Relaxed structures from a DFT study of N at the coincidence interface of Rh(111) with N-terminated wurtzite AlN(000-1)

They can include metastable forms and reference structures, such as a clean host or a free molecule. Learned potentials proposed many of the starting structures, and made any amorphous part.

A periodic cell (Al36N37Rh84), relaxed in r2SCAN with the first 30 atoms held:
157
Lattice="8.0621 4.6547 0 -8.0621 4.6547 0 0 0 25.6194" pbc="T T T"
N -0.891 1.541 21.264
N -3.59 3.099 21.264
N 1.785 3.099 21.264
N -6.266 4.657 21.264
N -0.891 4.657 21.264
N 4.484 4.657 21.264
N -3.579 6.196 21.264
N 1.796 6.196 21.264
N -0.902 7.754 21.264
Al -2.676 1.566 21.894
Al 2.699 1.566 21.894
Al -0.02 3.099 21.894
Al 5.354 3.098 21.894
Al -2.676 4.632 21.894
Al 2.699 4.632 21.894
Al 0.011 6.221 21.894
Al 2.667 7.753 21.894
Al 0.012 9.287 21.894
Rh -1.791 3.099 24.238
Rh 3.584 3.099 24.238
Rh 0.897 7.754 24.238
Rh -0.451 0.773 24.287
Rh -4.474 3.101 24.287
Rh 0.9 3.101 24.287
Rh -5.821 5.422 24.287
Rh -3.138 5.429 24.287
Rh -0.447 5.422 24.287
Rh 2.237 5.428 24.287
Rh 4.928 5.422 24.287
Rh -1.787 7.756 24.287
Rh -3.116 2.282 0.832
Rh -0.434 2.317 0.835
Rh 2.26 2.282 0.828
Rh -7.18 4.623 0.833
Rh -4.472 4.625 0.847
Rh -1.805 4.621 0.83
Rh 0.902 4.622 0.845
Rh 3.568 4.621 0.832
Rh 6.276 4.625 0.844
Rh -0.428 6.936 0.832
Rh -3.121 6.97 0.835
Rh 2.253 6.97 0.833
Rh -1.774 1.503 3.01
Rh 0.906 1.501 3.009
Rh -5.814 3.833 3.01
Rh -3.126 3.823 3.009
Rh -0.44 3.833 3.014
Rh 2.249 3.819 3.013
Rh 4.937 3.834 3.011
Rh -4.458 6.155 3.016
Rh -1.777 6.156 3.003
Rh 0.914 6.154 3.01
Rh 3.594 6.153 3.005
Rh -0.437 8.479 3.011
Rh -0.433 0.707 5.203
Rh -4.462 3.03 5.196
Rh -1.776 3.034 5.197
Rh 0.91 3.032 5.204
Rh 3.602 3.031 5.199
Rh -5.806 5.361 5.192
Rh -3.113 5.359 5.2
Rh -0.432 5.358 5.204
Rh 2.257 5.354 5.197
Rh 4.94 5.36 5.2
Rh -1.774 7.684 5.193
Rh 0.91 7.684 5.195
Rh 2.26 6.854 7.35
Rh -3.116 2.241 7.383
Rh -0.426 2.243 7.396
Rh 2.259 2.241 7.377
Rh -7.139 4.558 7.366
Rh -4.453 4.559 7.388
Rh -1.768 4.565 7.386
Rh 0.912 4.554 7.416
Rh 3.616 4.559 7.388
Rh 6.31 4.575 7.373
Rh -3.104 6.892 7.384
Rh -0.43 6.89 7.383
Rh 0.912 1.445 9.542
Rh -5.813 3.727 9.474
Rh 4.963 3.807 9.548
Rh -4.421 6.099 9.515
Rh -1.738 1.438 9.566
Rh 2.257 3.75 9.58
Rh -3.123 3.751 9.585
Rh -0.427 3.791 9.629
Rh -1.764 6.091 9.605
Rh 0.943 6.076 9.569
Rh 3.61 6.093 9.596
Rh -0.445 8.402 9.572
Rh -5.797 5.218 11.568
Rh -1.768 2.958 11.686
Rh 3.652 3.005 11.687
Rh 0.918 7.641 11.656
Rh -0.407 0.564 11.793
Rh -4.571 2.987 11.775
Rh -3.035 5.213 11.811
Rh 2.316 5.254 11.816
Rh -0.374 5.415 11.8
Rh 4.989 5.407 11.762
Rh -1.879 7.646 11.771
Rh 0.794 3.002 11.951
N 2.374 2.028 12.749
N -0.02 0.087 13.85
N -2.703 1.6 13.803
N -5.367 3.195 13.827
N 5.375 3.162 13.829
N -0.028 6.247 13.821
N 0.003 3.169 13.934
N -2.743 4.75 13.872
N 2.653 4.77 13.89
N 2.621 1.727 14.077
Al -0.919 1.612 14.395
Al -3.592 3.161 14.372
Al -6.314 4.689 14.418
Al -0.94 4.721 14.388
Al 4.46 4.718 14.371
Al -3.545 6.297 14.449
Al 1.768 6.308 14.376
Al -0.903 7.822 14.362
Al 1.718 3.324 14.573
N -0.915 1.605 16.306
N -3.591 3.149 16.288
N -6.282 4.713 16.305
N -0.923 4.707 16.301
N 4.462 4.701 16.289
N -3.606 6.267 16.327
N 1.771 6.279 16.295
N -0.904 7.809 16.281
N 1.768 3.192 16.413
Al -0.019 0.049 16.882
Al -2.703 1.596 16.881
Al 2.668 1.612 16.918
Al -5.382 3.157 16.884
Al -0.042 3.158 16.916
Al 5.369 3.161 16.888
Al -2.707 4.7 16.888
Al 2.685 4.743 16.918
Al -0.018 6.257 16.879
N -0.007 0.026 18.778
N -2.696 1.579 18.778
N 2.678 1.581 18.798
N -5.382 3.135 18.779
N -0.02 3.131 18.801
N 5.369 3.133 18.782
N -2.698 4.681 18.782
N 2.687 4.696 18.801
N -0.008 6.234 18.778
Al -0.905 1.571 19.37
Al -3.593 3.127 19.368
Al 1.779 3.136 19.367
Al -6.278 4.681 19.371
Al -0.907 4.685 19.372
Al 4.477 4.684 19.374
Al -3.588 6.23 19.369
Al 1.783 6.238 19.372
Al -0.904 7.782 19.368

A periodic cell (Al36N37Rh83), relaxed in r2SCAN with the first 30 atoms held:
156
Lattice="8.0621 4.6547 0 -8.0621 4.6547 0 0 0 25.6194" pbc="T T T"
N -0.891 1.541 21.264
N -3.59 3.099 21.264
N 1.785 3.099 21.264
N -6.266 4.657 21.264
N -0.891 4.657 21.264
N 4.484 4.657 21.264
N -3.579 6.196 21.264
N 1.796 6.196 21.264
N -0.902 7.754 21.264
Al -2.676 1.566 21.894
Al 2.699 1.566 21.894
Al -0.02 3.099 21.894
Al 5.354 3.098 21.894
Al -2.676 4.632 21.894
Al 2.699 4.632 21.894
Al 0.011 6.221 21.894
Al 2.667 7.753 21.894
Al 0.012 9.287 21.894
Rh -1.791 3.099 24.238
Rh 3.584 3.099 24.238
Rh 0.897 7.754 24.238
Rh -0.451 0.773 24.287
Rh -4.474 3.101 24.287
Rh 0.9 3.101 24.287
Rh -5.821 5.422 24.287
Rh -3.138 5.429 24.287
Rh -0.447 5.422 24.287
Rh 2.237 5.428 24.287
Rh 4.928 5.422 24.287
Rh -1.787 7.756 24.287
Rh -3.102 2.308 0.84
Rh -0.423 2.341 0.843
Rh 2.269 2.308 0.843
Rh -7.168 4.648 0.843
Rh -1.792 4.648 0.84
Rh 3.583 4.649 0.845
Rh -3.11 6.998 0.844
Rh -0.415 6.962 0.842
Rh 2.268 6.999 0.842
Rh -4.459 4.652 0.857
Rh 0.915 4.65 0.855
Rh 6.289 4.65 0.855
Rh -1.748 1.549 3.029
Rh 0.933 1.55 3.026
Rh -5.79 3.883 3.031
Rh -3.1 3.87 3.027
Rh -0.414 3.882 3.027
Rh 2.274 3.87 3.031
Rh 4.958 3.882 3.033
Rh -4.437 6.204 3.034
Rh -1.753 6.208 3.022
Rh 0.941 6.206 3.026
Rh 3.62 6.203 3.026
Rh -0.413 8.528 3.029
Rh -0.394 0.773 5.232
Rh -4.424 3.1 5.224
Rh -1.742 3.101 5.22
Rh 0.952 3.096 5.223
Rh 3.632 3.105 5.236
Rh -5.77 5.425 5.24
Rh -3.095 5.442 5.205
Rh -0.399 5.431 5.215
Rh 2.298 5.428 5.223
Rh 4.977 5.427 5.227
Rh -1.741 7.761 5.231
Rh 0.946 7.751 5.215
Rh -3.065 2.328 7.417
Rh -0.386 2.322 7.397
Rh 2.3 2.331 7.427
Rh -7.102 4.649 7.419
Rh -4.412 4.655 7.431
Rh -1.745 4.67 7.365
Rh 0.967 4.669 7.388
Rh 3.644 4.652 7.449
Rh 6.34 4.651 7.435
Rh -3.075 6.987 7.422
Rh -0.381 6.98 7.418
Rh 2.311 6.977 7.402
Rh -0.415 3.97 9.525
Rh -1.695 1.554 9.632
Rh -5.74 3.916 9.585
Rh -3.048 3.854 9.608
Rh 5.003 3.917 9.626
Rh -4.34 6.193 9.63
Rh -1.726 6.198 9.626
Rh 1.031 6.224 9.612
Rh 3.691 6.21 9.633
Rh -0.381 8.48 9.637
Rh 0.97 1.505 9.688
Rh 2.298 3.854 9.695
N 0.717 3.078 10.786
Rh 3.71 3.098 11.739
Rh 1.097 7.767 11.704
Rh -4.469 3.106 11.791
Rh -2.819 5.132 11.839
Rh 2.438 5.341 11.811
Rh -5.601 5.496 11.793
Rh 5.153 5.711 11.844
Rh -1.829 7.728 11.802
Rh -0.319 0.546 11.883
Rh -0.859 3.05 11.911
Rh -0.279 5.636 11.865
N 2.61 1.537 13.789
N 5.334 3.083 13.799
N 2.61 4.645 13.806
N 2.644 7.745 13.802
N -0.137 3.081 13.89
N -2.758 4.663 13.882
N 7.993 4.663 13.893
N -0.064 6.164 13.887
N 5.295 6.166 13.887
Al 1.68 3.087 14.301
Al -0.986 1.529 14.443
Al -3.63 3.091 14.387
Al -6.324 4.645 14.373
Al -0.977 4.641 14.432
Al 4.407 4.621 14.371
Al -3.658 6.202 14.366
Al 1.738 6.192 14.378
Al -0.946 7.74 14.391
N 1.732 3.091 16.241
N -0.953 1.534 16.332
N -3.627 3.091 16.294
N -6.314 4.638 16.281
N -0.951 4.647 16.327
N 4.424 4.628 16.283
N -3.64 6.207 16.279
N 1.748 6.202 16.285
N -0.94 7.744 16.295
Al 2.634 1.549 16.857
Al -0.047 3.091 16.875
Al 5.329 3.09 16.875
Al 2.634 4.634 16.857
Al 8.021 4.639 16.88
Al -2.743 4.651 16.879
Al -0.041 6.196 16.88
Al 5.317 6.186 16.881
Al 2.646 7.748 16.876
N 2.658 1.548 18.764
N -0.025 3.095 18.777
N 5.348 3.094 18.776
N -2.719 4.648 18.779
N 2.658 4.642 18.764
N 8.04 4.643 18.779
N -0.022 6.201 18.779
N 5.342 6.196 18.78
N 2.66 7.75 18.775
Al -0.919 1.54 19.357
Al -3.611 3.096 19.362
Al 1.764 3.095 19.362
Al -0.919 4.649 19.357
Al 4.452 4.646 19.36
Al -6.291 4.65 19.36
Al -3.61 6.198 19.36
Al 1.771 6.195 19.359
Al -0.921 7.749 19.363

A slab (Al36N37Rh84, net moment 5.9 μB), relaxed in r2SCAN with the first 30 atoms held:
157
Lattice="8.0621 4.6547 0 -8.0621 4.6547 0 0 0 36.51" pbc="T T F"
N -0.891 1.541 13.892
N -3.589 3.099 13.892
N 1.785 3.099 13.892
N -6.266 4.657 13.892
N -0.891 4.657 13.892
N 4.484 4.657 13.892
N -3.578 6.196 13.892
N 1.796 6.196 13.892
N -0.902 7.754 13.892
Al -2.676 1.566 14.522
Al 2.699 1.566 14.522
Al -0.02 3.099 14.522
Al 5.354 3.098 14.522
Al -2.675 4.632 14.522
Al 2.699 4.632 14.522
Al 0.012 6.221 14.522
Al 2.667 7.753 14.522
Al 0.012 9.287 14.522
Rh -0.451 0.773 16.915
Rh -4.474 3.101 16.915
Rh -1.79 3.099 16.866
Rh 0.9 3.101 16.915
Rh 3.584 3.099 16.866
Rh -5.821 5.422 16.915
Rh -3.138 5.429 16.915
Rh -0.447 5.422 16.915
Rh 2.237 5.428 16.915
Rh 4.928 5.422 16.915
Rh -1.787 7.756 16.915
Rh 0.897 7.754 16.866
N -5.371 6.202 4.262
N -5.369 6.202 5.356
N -0.008 0.012 6.533
N -5.355 3.099 6.533
N -0.008 3.083 6.533
N 5.366 3.115 6.534
N -2.696 4.635 6.534
N 2.707 4.65 6.533
N 0.001 6.202 6.686
N 5.376 6.202 6.701
Al -0.84 1.547 6.988
Al -3.61 3.146 6.988
Al -0.935 4.581 6.955
Al 4.453 4.603 6.988
Al 1.873 6.202 6.955
Al -0.935 7.823 6.955
Al 1.62 3.398 7.098
Al -6.442 4.352 7.098
Al -3.238 6.202 7.098
N 1.804 3.08 8.933
N -6.258 4.671 8.933
N -0.89 4.658 8.944
N -3.605 6.202 8.933
N 1.784 6.202 8.944
N -0.891 7.747 8.944
N -0.904 1.547 8.96
N -3.577 3.091 8.96
N 4.485 4.66 8.96
Al -0.017 3.094 9.482
Al 5.38 3.117 9.482
Al -2.681 4.632 9.482
Al 2.702 4.663 9.482
Al 8.045 4.655 9.482
Al -5.373 6.203 9.516
Al 0.001 6.203 9.492
Al 5.376 6.203 9.499
Al 2.701 7.741 9.482
N 0.003 3.1 11.409
N 2.687 4.647 11.409
N -2.687 4.653 11.409
N -5.373 6.203 11.418
N 0.002 6.204 11.419
N 5.377 6.204 11.426
N -2.689 7.75 11.409
N 2.685 7.756 11.409
N 0.005 9.303 11.409
Al -0.892 1.545 11.967
Al -3.585 3.1 11.967
Al 1.788 3.102 11.975
Al -6.27 4.65 11.975
Al -0.893 4.654 11.966
Al 4.481 4.652 11.967
Al -3.577 6.2 11.975
Al 1.793 6.2 11.966
Al -0.897 7.753 11.966
Rh -3.124 2.305 19.093
Rh -0.442 2.341 19.093
Rh 2.251 2.305 19.093
Rh -7.188 4.647 19.093
Rh -4.48 4.649 19.105
Rh -1.813 4.646 19.093
Rh 0.894 4.649 19.105
Rh 3.561 4.646 19.093
Rh 6.269 4.649 19.105
Rh -3.129 6.995 19.093
Rh -0.437 6.96 19.093
Rh 2.245 6.995 19.093
Rh -1.786 1.545 21.28
Rh 0.893 1.546 21.275
Rh -5.83 3.879 21.28
Rh -3.141 3.865 21.28
Rh -0.455 3.879 21.28
Rh 2.234 3.865 21.28
Rh 4.92 3.879 21.28
Rh -4.474 6.2 21.28
Rh -1.795 6.2 21.275
Rh 0.901 6.2 21.28
Rh 3.58 6.2 21.275
Rh -0.454 8.52 21.28
Rh -0.451 0.77 23.477
Rh -4.482 3.096 23.477
Rh -1.795 3.096 23.478
Rh 0.893 3.096 23.477
Rh 3.58 3.096 23.478
Rh -5.827 5.424 23.477
Rh -3.139 5.424 23.477
Rh -0.452 5.424 23.477
Rh 2.236 5.424 23.477
Rh 4.922 5.424 23.477
Rh -1.794 7.751 23.477
Rh 0.893 7.751 23.478
Rh -3.139 2.321 25.682
Rh -0.451 2.32 25.682
Rh 2.236 2.321 25.682
Rh -7.169 4.648 25.682
Rh -4.482 4.648 25.682
Rh -1.794 4.648 25.682
Rh 0.892 4.648 25.682
Rh 3.58 4.648 25.682
Rh 6.267 4.648 25.682
Rh -3.139 6.975 25.682
Rh -0.452 6.976 25.682
Rh 2.236 6.975 25.682
Rh -1.796 1.545 27.862
Rh 0.892 1.545 27.862
Rh -5.826 3.871 27.862
Rh -3.139 3.872 27.862
Rh -0.451 3.872 27.862
Rh 2.236 3.872 27.862
Rh 4.923 3.871 27.862
Rh -4.483 6.199 27.862
Rh -1.795 6.199 27.862
Rh 0.892 6.199 27.862
Rh 3.58 6.199 27.862
Rh -0.451 8.527 27.862
Rh -0.454 0.767 30.015
Rh -4.485 3.095 30.015
Rh -1.798 3.095 30.015
Rh 0.889 3.095 30.015
Rh 3.577 3.095 30.015
Rh -5.829 5.422 30.014
Rh -3.141 5.422 30.015
Rh -0.454 5.422 30.014
Rh 2.234 5.422 30.015
Rh 4.921 5.422 30.014
Rh -1.798 7.749 30.015
Rh 0.89 7.749 30.015

A slab (Al36N36Rh84, net moment 9.1 μB), relaxed in r2SCAN with the first 30 atoms held:
156
Lattice="8.0621 4.6547 0 -8.0621 4.6547 0 0 0 36.51" pbc="T T F"
N -0.891 1.541 13.892
N -3.589 3.099 13.892
N 1.785 3.099 13.892
N -6.266 4.657 13.892
N -0.891 4.657 13.892
N 4.484 4.657 13.892
N -3.578 6.196 13.892
N 1.796 6.196 13.892
N -0.902 7.754 13.892
Al -2.676 1.566 14.522
Al 2.699 1.566 14.522
Al -0.02 3.099 14.522
Al 5.354 3.098 14.522
Al -2.675 4.632 14.522
Al 2.699 4.632 14.522
Al 0.012 6.221 14.522
Al 2.667 7.753 14.522
Al 0.012 9.287 14.522
Rh -0.451 0.773 16.915
Rh -4.474 3.101 16.915
Rh -1.79 3.099 16.866
Rh 0.9 3.101 16.915
Rh 3.584 3.099 16.866
Rh -5.821 5.422 16.915
Rh -3.138 5.429 16.915
Rh -0.447 5.422 16.915
Rh 2.237 5.428 16.915
Rh 4.928 5.422 16.915
Rh -1.787 7.756 16.915
Rh 0.897 7.754 16.866
N 0.001 3.099 6.596
N -2.686 4.65 6.596
N 2.688 4.65 6.597
N -2.687 7.754 6.596
N 2.688 7.754 6.598
N 0.001 9.305 6.596
N -5.373 6.202 6.67
N 0.001 6.202 6.67
N 5.376 6.202 6.67
Al -0.854 1.547 6.999
Al -3.602 3.134 7
Al 1.772 3.133 6.999
Al -6.29 4.616 7
Al -0.915 4.615 6.999
Al 4.46 4.615 7
Al -3.541 6.202 6.999
Al 1.832 6.202 7
Al -0.916 7.789 6.999
N -0.903 1.547 8.95
N 1.797 3.092 8.95
N -6.265 4.658 8.95
N -0.89 4.658 8.95
N 4.484 4.658 8.95
N -3.59 6.202 8.95
N -0.891 7.746 8.95
N -3.578 3.092 8.95
N 1.784 6.202 8.95
Al 0.001 3.099 9.481
Al -2.686 4.65 9.481
Al 2.689 4.65 9.481
Al -5.373 6.203 9.505
Al 0.001 6.203 9.505
Al 5.376 6.203 9.505
Al -2.687 7.754 9.48
Al 2.688 7.754 9.482
Al 0.001 9.305 9.481
N 0 3.099 11.408
N -2.685 4.649 11.408
N 2.689 4.65 11.408
N -5.373 6.203 11.42
N 0.002 6.204 11.42
N 5.377 6.204 11.42
N -2.688 7.754 11.408
N 2.687 7.754 11.408
N 0.002 9.304 11.408
Al -0.892 1.545 11.971
Al -3.585 3.101 11.971
Al 1.789 3.101 11.971
Al -6.269 4.651 11.971
Al -0.894 4.651 11.971
Al 4.481 4.651 11.971
Al -3.579 6.2 11.971
Al 1.795 6.2 11.971
Al -0.898 7.755 11.971
Rh -3.123 2.305 19.093
Rh -0.441 2.341 19.093
Rh 2.251 2.305 19.093
Rh -7.187 4.647 19.093
Rh -4.48 4.649 19.105
Rh -1.813 4.647 19.093
Rh 0.895 4.649 19.105
Rh 3.562 4.647 19.093
Rh 6.27 4.649 19.105
Rh -3.129 6.995 19.093
Rh -0.436 6.96 19.093
Rh 2.246 6.995 19.093
Rh -1.785 1.546 21.28
Rh 0.894 1.546 21.276
Rh -5.828 3.879 21.281
Rh -3.14 3.865 21.28
Rh -0.454 3.879 21.281
Rh 2.235 3.865 21.28
Rh 4.921 3.879 21.281
Rh -4.472 6.2 21.28
Rh -1.793 6.2 21.276
Rh 0.902 6.2 21.28
Rh 3.581 6.2 21.276
Rh -0.452 8.52 21.28
Rh -0.449 0.77 23.477
Rh -4.48 3.096 23.477
Rh -1.793 3.096 23.478
Rh 0.895 3.096 23.477
Rh 3.582 3.096 23.478
Rh -5.825 5.424 23.477
Rh -3.137 5.425 23.477
Rh -0.451 5.424 23.477
Rh 2.238 5.425 23.477
Rh 4.924 5.424 23.477
Rh -1.793 7.751 23.477
Rh 0.894 7.751 23.478
Rh -3.137 2.321 25.682
Rh -0.449 2.32 25.682
Rh 2.238 2.321 25.682
Rh -7.167 4.648 25.683
Rh -4.48 4.648 25.682
Rh -1.792 4.648 25.683
Rh 0.895 4.648 25.682
Rh 3.583 4.648 25.683
Rh 6.269 4.648 25.682
Rh -3.136 6.975 25.682
Rh -0.449 6.976 25.682
Rh 2.239 6.975 25.682
Rh -1.793 1.545 27.862
Rh 0.895 1.545 27.862
Rh -5.823 3.872 27.862
Rh -3.136 3.873 27.862
Rh -0.449 3.872 27.862
Rh 2.239 3.873 27.862
Rh 4.926 3.872 27.862
Rh -4.48 6.2 27.862
Rh -1.792 6.2 27.862
Rh 0.894 6.2 27.862
Rh 3.582 6.2 27.862
Rh -0.449 8.527 27.862
Rh -0.451 0.767 30.015
Rh -4.483 3.095 30.015
Rh -1.795 3.095 30.015
Rh 0.892 3.095 30.015
Rh 3.58 3.095 30.015
Rh -5.826 5.422 30.014
Rh -3.139 5.422 30.015
Rh -0.451 5.423 30.014
Rh 2.236 5.422 30.015
Rh 4.923 5.423 30.014
Rh -1.795 7.75 30.015
Rh 0.892 7.75 30.015

A slab (Al36N37Rh84, net moment 8.5 μB), relaxed in r2SCAN with the first 30 atoms held:
157
Lattice="8.0621 4.6547 0 -8.0621 4.6547 0 0 0 36.51" pbc="T T F"
N -0.891 1.541 13.892
N -3.589 3.099 13.892
N 1.785 3.099 13.892
N -6.266 4.657 13.892
N -0.891 4.657 13.892
N 4.484 4.657 13.892
N -3.578 6.196 13.892
N 1.796 6.196 13.892
N -0.902 7.754 13.892
Al -2.676 1.566 14.522
Al 2.699 1.566 14.522
Al -0.02 3.099 14.522
Al 5.354 3.098 14.522
Al -2.675 4.632 14.522
Al 2.699 4.632 14.522
Al 0.012 6.221 14.522
Al 2.667 7.753 14.522
Al 0.012 9.287 14.522
Rh -0.451 0.773 16.915
Rh -4.474 3.101 16.915
Rh -1.79 3.099 16.866
Rh 0.9 3.101 16.915
Rh 3.584 3.099 16.866
Rh -5.821 5.422 16.915
Rh -3.138 5.429 16.915
Rh -0.447 5.422 16.915
Rh 2.237 5.428 16.915
Rh 4.928 5.422 16.915
Rh -1.787 7.756 16.915
Rh 0.897 7.754 16.866
N 0.001 3.099 6.498
N -2.686 7.754 6.497
N 2.688 7.754 6.497
N -2.686 4.651 6.665
N 2.688 4.651 6.666
N -5.374 6.202 6.666
N 0.001 6.202 6.666
N 5.376 6.202 6.665
N 0.001 9.305 6.666
Al -0.857 1.612 6.997
Al -3.657 3.099 6.997
Al 1.717 3.099 6.997
Al -6.232 4.586 6.997
Al -0.857 4.586 6.997
Al 4.518 4.586 6.997
Al -3.545 6.267 6.997
Al 1.83 6.267 6.997
Al -0.97 7.754 6.997
N -0.9 1.537 8.942
N -3.571 3.099 8.941
N 1.804 3.099 8.942
N -6.275 4.661 8.942
N -0.9 4.661 8.942
N 4.474 4.661 8.942
N -3.588 6.192 8.942
N 1.787 6.192 8.942
N -0.883 7.754 8.942
Al 0.001 3.099 9.471
Al -2.686 4.65 9.5
Al 2.689 4.65 9.5
Al -5.373 6.203 9.5
Al 0.001 6.203 9.5
Al 5.376 6.203 9.5
Al -2.687 7.754 9.47
Al 2.688 7.754 9.47
Al 0.001 9.305 9.5
N 0 3.099 11.398
N -2.685 4.649 11.414
N 2.689 4.649 11.415
N -5.373 6.203 11.415
N 0.002 6.204 11.414
N 5.377 6.203 11.414
N -2.688 7.754 11.398
N 2.687 7.754 11.398
N 0.002 9.304 11.415
Al -0.892 1.547 11.974
Al -3.586 3.099 11.974
Al 1.788 3.099 11.974
Al -6.267 4.651 11.974
Al -0.893 4.651 11.974
Al 4.482 4.651 11.974
Al -3.58 6.202 11.974
Al 1.795 6.202 11.974
Al -0.899 7.754 11.974
Rh -3.125 2.306 19.094
Rh -0.443 2.34 19.094
Rh 2.25 2.305 19.092
Rh -7.188 4.646 19.092
Rh -4.481 4.648 19.104
Rh -1.815 4.647 19.093
Rh 0.894 4.648 19.106
Rh 3.561 4.645 19.093
Rh 6.268 4.648 19.106
Rh -3.131 6.995 19.092
Rh -0.438 6.959 19.094
Rh 2.244 6.995 19.093
Rh -1.787 1.545 21.281
Rh 0.891 1.545 21.278
Rh -5.831 3.878 21.283
Rh -3.141 3.864 21.283
Rh -0.456 3.879 21.279
Rh 2.233 3.866 21.283
Rh 4.919 3.88 21.283
Rh -4.474 6.2 21.276
Rh -1.794 6.199 21.278
Rh 0.9 6.2 21.281
Rh 3.579 6.2 21.274
Rh -0.454 8.52 21.279
Rh -0.452 0.768 23.479
Rh -4.483 3.099 23.479
Rh -1.795 3.096 23.48
Rh 0.894 3.094 23.479
Rh 3.579 3.094 23.475
Rh -5.827 5.424 23.475
Rh -3.142 5.425 23.475
Rh -0.454 5.422 23.479
Rh 2.236 5.424 23.479
Rh 4.92 5.424 23.479
Rh -1.799 7.748 23.479
Rh 0.89 7.751 23.48
Rh -3.138 2.315 25.68
Rh -0.459 2.32 25.68
Rh 2.228 2.324 25.678
Rh -7.171 4.647 25.687
Rh -4.484 4.64 25.678
Rh -1.797 4.647 25.687
Rh 3.578 4.646 25.687
Rh 0.887 4.652 25.68
Rh 6.269 4.652 25.68
Rh -3.134 6.978 25.677
Rh -0.448 6.976 25.68
Rh 2.232 6.969 25.68
Rh -4.486 6.198 27.819
Rh -1.798 1.543 27.864
Rh 0.901 1.551 27.869
Rh -5.817 3.877 27.868
Rh -3.151 3.879 27.867
Rh -0.462 3.876 27.854
Rh 2.234 3.859 27.867
Rh 4.921 3.858 27.869
Rh -1.809 6.205 27.869
Rh 0.889 6.198 27.864
Rh 3.578 6.189 27.854
Rh -0.444 8.531 27.853
Rh -0.46 0.769 30.023
Rh -4.488 3.031 30.005
Rh -1.802 3.089 30.022
Rh 0.833 3.124 30.005
Rh -0.453 5.424 30.023
Rh 2.227 5.422 30.022
Rh 4.922 5.423 30.023
Rh 0.888 7.744 30.023
Rh -1.748 7.778 30.005
Rh 3.573 3.153 30.094
Rh -5.881 5.392 30.092
Rh -3.093 5.39 30.095
N -4.488 6.197 31.075
